Relaxed structures: La2Ru3CoGa4

One point defect at a time was put into La2Ru3CoGa4: Ru vacancy (site 1 of 3); La interstitial. The perfect cell has 30 atoms. Its lattice was held, and the atoms relaxed.

La2Ru3CoGa4 (P-4m2), relaxed in r2SCAN+rVV10:
{"group": "P-4m2", "cell": {"a": 4.364, "c": 9.539}, "sites": [["Co", "1a", 0, 0, 0], ["Ga", "2g", 0, 0.5, 0.1097], ["Ga", "2g", 0, 0.5, 0.3813], ["La", "2g", 0, 0.5, 0.7474], ["Ru", "1b", 0.5, 0.5, 0], ["Ru", "1c", 0.5, 0.5, 0.5], ["Ru", "1d", 0, 0, 0.5]]}

A neutral Ru vacancy (site 1 of 3) in La2Ru3CoGa4 (P-4m2), 30-atom cell, relaxed in r2SCAN:
{"group": "C222", "cell": {"a": 6.192, "b": 18.576, "c": 9.598}, "sites": [["Co", "2a", 0, 0, 0], ["Co", "4g", 0, 0.3296, 0], ["Ga", "4k", 0.25, 0.25, 0.1097], ["Ga", "4k", 0.25, 0.25, 0.3863], ["Ga", "8l", 0.2241, 0.4232, 0.9119], ["Ga", "8l", 0.2439, 0.4177, 0.6231], ["La", "4k", 0.25, 0.25, 0.7546], ["La", "8l", 0.2405, 0.085, 0.2569], ["Ru", "2c", 0, 0.5, 0.5], ["Ru", "2d", 0, 0, 0.5], ["Ru", "4g", 0, 0.1627, 0], ["Ru", "4h", 0, 0.1639, 0.5], ["Ru", "4h", 0, 0.3341, 0.5]]}

A neutral Ru vacancy (site 1 of 3) in La2Ru3CoGa4 (P-4m2), 30-atom cell, relaxed in PBEsol:
{"group": "C222", "cell": {"a": 6.125, "b": 18.377, "c": 9.552}, "sites": [["Co", "2a", 0, 0, 0], ["Co", "4g", 0, 0.3289, 0], ["Ga", "4k", 0.25, 0.25, 0.1118], ["Ga", "4k", 0.25, 0.25, 0.3844], ["Ga", "8l", 0.218, 0.4248, 0.912], ["Ga", "8l", 0.2434, 0.4181, 0.6285], ["La", "4k", 0.25, 0.25, 0.7559], ["La", "8l", 0.2394, 0.0853, 0.2561], ["Ru", "2c", 0, 0.5, 0.5], ["Ru", "2d", 0, 0, 0.5], ["Ru", "4g", 0, 0.1614, 0], ["Ru", "4h", 0, 0.163, 0.5], ["Ru", "4h", 0, 0.3349, 0.5]]}

A neutral Ru vacancy (site 1 of 3) in La2Ru3CoGa4 (P-4m2), 30-atom cell, relaxed in r2SCAN+rVV10:
{"group": "C222", "cell": {"a": 6.172, "b": 18.515, "c": 9.539}, "sites": [["Co", "2a", 0, 0, 0], ["Co", "4g", 0, 0.3295, 0], ["Ga", "4k", 0.25, 0.25, 0.1102], ["Ga", "4k", 0.25, 0.25, 0.3855], ["Ga", "8l", 0.2226, 0.4237, 0.9117], ["Ga", "8l", 0.2437, 0.4178, 0.6247], ["La", "4k", 0.25, 0.25, 0.7549], ["La", "8l", 0.2402, 0.085, 0.2565], ["Ru", "2c", 0, 0.5, 0.5], ["Ru", "2d", 0, 0, 0.5], ["Ru", "4g", 0, 0.1624, 0], ["Ru", "4h", 0, 0.1638, 0.5], ["Ru", "4h", 0, 0.3342, 0.5]]}

A neutral La interstitial in La2Ru3CoGa4 (P-4m2), 30-atom cell, spin-polarized, relaxed in r2SCAN (doubtful):
31
Lattice="4.3783 4.3783 0 0 0 9.5983 4.3783 -8.7566 0" pbc="T T T"
Ru 6.274 -6.567 0.024
Ru 7.634 -2.169 0.462
Ga 6.391 -0.092 0.858
Ga 6.494 -4.309 0.964
Ga 2.123 -0.002 1.023
Ru 1.895 -2.265 1.991
La 3.898 2.189 2.485
La 4.483 -6.545 2.61
La 4.528 -2.137 2.566
Ga 6.512 -4.297 3.636
Ga 2.126 -0.2 3.639
Ga 6.508 0.109 3.606
Ru 2.188 2.14 4.644
Ru 8.677 -4.418 4.748
Ru 4.339 -4.321 4.73
Ru 6.449 -2.116 4.769
Ru 4.322 -0.04 4.846
Ru 2.154 -2.236 4.938
Ga 4.332 -6.537 5.693
Ga 4.353 2.19 5.949
Ga 4.307 -2.253 6.028
La 2.07 0.196 6.799
La 6.417 -0.221 6.892
La 6.565 -4.339 7.001
Ga 4.469 -6.576 8.058
Ga 4.038 2.204 8.494
La 2.627 -2.126 8.671
Ga 5.385 -2.169 9.144
Co 4.365 -4.453 9.391
Co 4.203 0.085 9.447
Co 4.356 4.357 9.467

A neutral La interstitial in La2Ru3CoGa4 (P-4m2), 30-atom cell, spin-polarized, relaxed in PBEsol:
31
Lattice="4.3312 4.3312 0 0 0 9.5519 4.3315 -8.6627 0" pbc="T T T"
Ru 6.06 -6.56 0.058
Ru 7.373 -2.123 0.476
Ga 6.059 -0.029 0.699
Ga 6.335 -4.323 0.968
Ga 1.676 -0.07 1.067
Ru 2.481 -2.275 1.872
La 4.085 2.043 2.325
La 4.44 -6.453 2.59
La 4.808 -2.103 2.632
Ga 6.56 -4.348 3.589
Ga 2.28 -4.175 3.565
Ga 2.233 -0.223 3.553
Ru 2.256 2.074 4.613
Ru 6.425 -2.11 4.704
Ru 4.367 4.255 4.677
Ru 4.423 -4.236 4.803
Ru 4.402 0.016 4.783
Ru 2.214 -2.187 4.932
Ga 4.326 -6.488 5.652
Ga 4.367 2.183 5.997
Ga 4.336 -2.145 6.096
La 2.042 0.277 6.733
La 6.446 -0.186 6.86
La 6.519 -4.296 7.019
Ga 4.31 -6.382 8.041
Ga 3.893 2.096 8.543
La 2.439 -2.003 8.574
Ga 5.18 -2.183 9.006
Co 8.401 -4.311 9.321
Co 4.092 -4.326 9.55
Co 3.774 -0.05 9.534

A neutral La interstitial in La2Ru3CoGa4 (P-4m2), 30-atom cell, spin-polarized, relaxed in r2SCAN+rVV10 (doubtful):
31
Lattice="4.3641 4.3641 0 0 0 9.5394 4.3641 -8.7282 0" pbc="T T T"
Ru 6.246 -6.551 0.022
Ru 7.588 -2.161 0.461
Ga 6.348 -0.085 0.847
Ga 6.476 -4.303 0.965
Ga 2.106 -0.004 1.017
Ru 1.9 -2.253 1.985
La 4.525 -2.139 2.539
La 3.888 2.162 2.469
La 4.467 -6.526 2.593
Ga 2.128 -4.258 3.575
Ga 6.502 -4.287 3.6
Ga 2.123 -0.199 3.619
Ru 2.19 2.136 4.618
Ru 8.654 -4.402 4.724
Ru 4.333 -4.299 4.696
Ru 6.431 -2.11 4.731
Ru 4.315 -0.041 4.819
Ru 2.16 -2.23 4.914
Ga 4.321 -6.509 5.657
Ga 4.348 2.182 5.921
Ga 4.307 -2.244 6.015
La 2.059 0.2 6.771
La 6.405 -0.213 6.854
La 6.545 -4.326 6.969
Ga 4.44 -6.539 8.009
Ga 4.026 2.189 8.452
La 2.609 -2.113 8.612
Ga 5.357 -2.157 9.052
Co 4.351 -4.43 9.348
Co 8.697 -4.384 9.404
Co 4.169 0.066 9.372
